Relaxed structures: F-43m LiAlGe(110) on P63/mmc WSe2(0001)

3 cells of LiAlGe(110) on 8 of WSe2(0001), with [001] along [1-100]; the film is strained by +4.5% and −4.0% in the plane and +0.5% along its normal. The learned potential PET-MAD placed the film on the substrate, for up to three pairs of terminations. DFT then relaxed up to 6 Å on each side of the interface, with the rest of the substrate held and the rest of the film rigid, and the same atoms of each slab alone.

The interface (33 Al, 33 Ge, 33 Li, 64 Se and 32 W atoms), relaxed in r2SCAN+rVV10:
195
Lattice="0 5.7146 0 -13.1973 0 0 0 0 61.44" pbc="T T F"
Se -11.541 0.946 6.753
Se -8.242 0.946 6.753
Se -4.942 0.946 6.753
Se -1.643 0.946 6.753
Se -13.191 3.803 6.753
Se -9.892 3.803 6.753
Se -6.592 3.803 6.753
Se -3.293 3.803 6.753
W -13.194 1.898 8.416
W -9.894 1.898 8.416
W -6.595 1.898 8.416
W -3.296 1.898 8.416
W -11.544 4.755 8.416
W -8.245 4.755 8.416
W -4.945 4.755 8.416
W -1.646 4.755 8.416
Se -11.544 0.945 10.077
Se -8.245 0.945 10.077
Se -4.945 0.945 10.077
Se -1.646 0.945 10.077
Se -13.193 3.803 10.077
Se -9.894 3.803 10.077
Se -6.595 3.803 10.077
Se -3.296 3.803 10.077
Se -9.898 1.905 13.393
Se -6.599 1.905 13.393
Se -3.299 1.905 13.393
Se 0 1.905 13.393
Se -11.548 4.762 13.393
Se -8.248 4.762 13.393
Se -4.949 4.762 13.393
Se -1.65 4.762 13.393
W -11.548 0.952 15.059
W -8.248 0.952 15.059
W -4.949 0.952 15.059
W -1.65 0.952 15.059
W -9.898 3.81 15.059
W -6.599 3.81 15.059
W -3.299 3.81 15.059
W 0 3.81 15.059
Se -9.898 1.905 16.725
Se -6.599 1.905 16.725
Se -3.299 1.905 16.725
Se 0 1.905 16.725
Se -11.548 4.762 16.725
Se -8.248 4.762 16.725
Se -4.949 4.762 16.725
Se -1.65 4.762 16.725
Se -11.548 0.952 19.934
Se -8.248 0.952 19.934
Se -4.949 0.952 19.934
Se -1.65 0.952 19.934
Se -9.898 3.81 19.934
Se -6.599 3.81 19.934
Se -3.299 3.81 19.934
Se 0 3.81 19.934
W -9.898 1.905 21.601
W -6.599 1.905 21.601
W -3.299 1.905 21.601
W 0 1.905 21.601
W -11.548 4.762 21.601
W -8.248 4.762 21.601
W -4.949 4.762 21.601
W -1.65 4.762 21.601
Se -11.548 0.952 23.267
Se -8.248 0.952 23.267
Se -4.949 0.952 23.267
Se -1.65 0.952 23.267
Se -9.898 3.81 23.267
Se -6.599 3.81 23.267
Se -3.299 3.81 23.267
Se 0 3.81 23.267
Se -9.907 1.873 26.531
Se -6.617 1.865 26.515
Se -3.308 1.853 26.498
Se 0.001 1.864 26.515
Se -11.55 4.733 26.53
Se -8.263 4.733 26.53
Se -4.965 4.729 26.493
Se -1.651 4.729 26.493
W -3.308 3.767 28.14
W -11.556 0.924 28.201
W -8.258 0.924 28.201
W -4.958 0.912 28.176
W -1.658 0.912 28.176
W -9.907 3.773 28.197
W -6.598 3.771 28.171
W -0.018 3.771 28.171
Se -3.308 1.873 29.838
Se -4.938 4.715 29.824
Se -1.678 4.715 29.824
Se -9.907 1.878 29.868
Se -6.598 1.876 29.855
Se -0.019 1.876 29.854
Se -11.574 4.72 29.857
Se -8.241 4.72 29.857
Li -12.068 4.509 32.633
Li -7.77 4.509 32.633
Li -3.323 4.492 32.639
Ge -5.533 0.34 33.101
Ge -1.11 0.34 33.102
Ge -9.919 0.361 33.093
Al -12.121 1.47 33.643
Al -7.718 1.47 33.644
Al -3.321 1.453 33.622
Li -5.52 1.907 35.346
Li -1.122 1.907 35.346
Ge -3.321 3.34 35.252
Ge -12.119 3.357 35.26
Ge -7.721 3.358 35.26
Al -9.92 4.764 35.275
Al -5.517 4.753 35.274
Al -1.125 4.752 35.274
Li -9.92 1.918 35.354
Ge -9.92 0.428 37.437
Ge -5.52 0.424 37.436
Ge -1.123 0.424 37.436
Al -12.119 1.855 37.418
Al -7.721 1.855 37.418
Al -3.321 1.85 37.419
Li -12.12 4.732 37.424
Li -7.721 4.732 37.425
Li -3.321 4.726 37.417
Li -9.92 1.884 39.543
Li -5.521 1.884 39.543
Li -1.122 1.884 39.543
Ge -12.12 3.297 39.543
Ge -7.721 3.297 39.543
Ge -3.322 3.297 39.543
Al -9.921 4.718 39.543
Al -5.521 4.718 39.543
Al -1.122 4.718 39.543
Ge -9.92 0.439 41.658
Ge -5.521 0.439 41.658
Ge -1.122 0.439 41.658
Al -12.12 1.861 41.659
Al -7.721 1.861 41.659
Al -3.322 1.861 41.659
Li -12.119 4.741 41.658
Li -7.72 4.741 41.658
Li -3.321 4.741 41.658
Li -9.92 1.884 43.773
Li -5.521 1.884 43.773
Li -1.122 1.884 43.773
Ge -12.12 3.297 43.773
Ge -7.721 3.297 43.773
Ge -3.322 3.297 43.773
Al -9.921 4.718 43.774
Al -5.521 4.718 43.774
Al -1.122 4.718 43.774
Ge -9.92 0.439 45.889
Ge -5.521 0.439 45.889
Ge -1.122 0.439 45.889
Al -12.12 1.861 45.889
Al -7.721 1.861 45.889
Al -3.322 1.861 45.889
Li -12.119 4.741 45.889
Li -7.72 4.741 45.889
Li -3.321 4.741 45.889
Li -9.92 1.884 48.004
Li -5.521 1.884 48.004
Li -1.122 1.884 48.004
Ge -12.12 3.297 48.004
Ge -7.721 3.297 48.004
Ge -3.322 3.297 48.004
Al -9.921 4.718 48.004
Al -5.521 4.718 48.004
Al -1.122 4.718 48.004
Ge -9.92 0.434 50.102
Ge -5.521 0.434 50.102
Ge -1.122 0.434 50.102
Al -12.12 1.857 50.122
Al -7.721 1.857 50.122
Al -3.322 1.857 50.122
Li -12.119 4.744 50.106
Li -7.72 4.744 50.106
Li -3.321 4.744 50.106
Li -9.921 1.908 52.221
Li -5.522 1.908 52.221
Li -1.123 1.908 52.221
Ge -12.12 3.352 52.242
Ge -7.721 3.352 52.242
Ge -3.321 3.352 52.242
Al -9.92 4.778 52.288
Al -5.521 4.778 52.288
Al -1.121 4.778 52.288
Al -12.122 1.434 53.848
Al -7.723 1.434 53.848
Al -3.324 1.434 53.848
Ge -9.923 0.365 54.461
Ge -5.524 0.365 54.461
Ge -1.125 0.365 54.461
Li -12.123 4.488 54.707
Li -7.724 4.488 54.707
Li -3.325 4.488 54.707

The strained slab of F-43m LiAlGe(110) alone (33 Al, 33 Ge and 33 Li atoms), relaxed in r2SCAN+rVV10:
99
Lattice="0 5.7146 0 -13.1973 0 0 0 0 35.84" pbc="T T F"
Li -12.114 4.471 6.96
Li -7.724 4.471 6.96
Li -3.322 4.471 6.957
Ge -9.92 0.318 7.219
Ge -5.521 0.315 7.218
Ge -1.121 0.314 7.218
Al -12.121 1.433 7.805
Al -7.72 1.433 7.805
Al -3.321 1.432 7.804
Ge -12.12 3.314 9.44
Ge -7.72 3.314 9.44
Ge -3.321 3.313 9.44
Al -9.92 4.733 9.421
Al -5.52 4.733 9.421
Al -1.121 4.732 9.421
Li -9.92 1.883 9.495
Li -5.52 1.882 9.495
Li -1.122 1.882 9.495
Ge -9.92 0.397 11.588
Ge -5.521 0.397 11.588
Ge -1.121 0.397 11.588
Al -12.119 1.824 11.586
Al -7.72 1.824 11.586
Al -3.321 1.824 11.586
Li -12.119 4.705 11.593
Li -7.72 4.705 11.593
Li -3.321 4.705 11.592
Li -9.919 1.851 13.699
Li -5.52 1.851 13.699
Li -1.121 1.851 13.699
Ge -12.119 3.264 13.7
Ge -7.72 3.264 13.7
Ge -3.321 3.264 13.7
Al -9.92 4.686 13.7
Al -5.521 4.686 13.7
Al -1.122 4.686 13.7
Ge -9.919 0.407 15.815
Ge -5.52 0.407 15.815
Ge -1.121 0.407 15.815
Al -12.119 1.828 15.815
Al -7.72 1.828 15.815
Al -3.321 1.828 15.815
Li -12.119 4.709 15.815
Li -7.72 4.709 15.815
Li -3.32 4.709 15.815
Li -9.919 1.851 17.93
Li -5.52 1.851 17.93
Li -1.121 1.851 17.93
Ge -12.119 3.264 17.93
Ge -7.72 3.264 17.93
Ge -3.321 3.264 17.93
Al -9.92 4.686 17.93
Al -5.521 4.686 17.93
Al -1.122 4.686 17.93
Ge -9.919 0.407 20.045
Ge -5.52 0.407 20.045
Ge -1.121 0.407 20.045
Al -12.119 1.828 20.045
Al -7.72 1.828 20.045
Al -3.321 1.828 20.045
Li -12.119 4.709 20.045
Li -7.72 4.709 20.045
Li -3.32 4.709 20.045
Li -9.919 1.851 22.16
Li -5.52 1.851 22.16
Li -1.121 1.851 22.16
Ge -12.119 3.264 22.16
Ge -7.72 3.264 22.16
Ge -3.321 3.264 22.16
Al -9.92 4.686 22.161
Al -5.521 4.686 22.161
Al -1.122 4.686 22.161
Ge -9.92 0.402 24.259
Ge -5.521 0.402 24.259
Ge -1.121 0.402 24.259
Al -12.12 1.825 24.279
Al -7.721 1.825 24.279
Al -3.321 1.825 24.279
Li -12.118 4.712 24.262
Li -7.719 4.712 24.262
Li -3.32 4.712 24.262
Li -9.92 1.875 26.378
Li -5.521 1.875 26.378
Li -1.122 1.875 26.378
Ge -12.119 3.319 26.398
Ge -7.72 3.319 26.398
Ge -3.321 3.319 26.398
Al -9.919 4.746 26.445
Al -5.52 4.746 26.445
Al -1.121 4.746 26.445
Al -12.121 1.402 28.005
Al -7.722 1.402 28.005
Al -3.323 1.402 28.005
Ge -9.922 0.333 28.618
Ge -5.523 0.333 28.618
Ge -1.124 0.333 28.618
Li -12.122 4.456 28.863
Li -7.723 4.456 28.863
Li -3.324 4.456 28.863
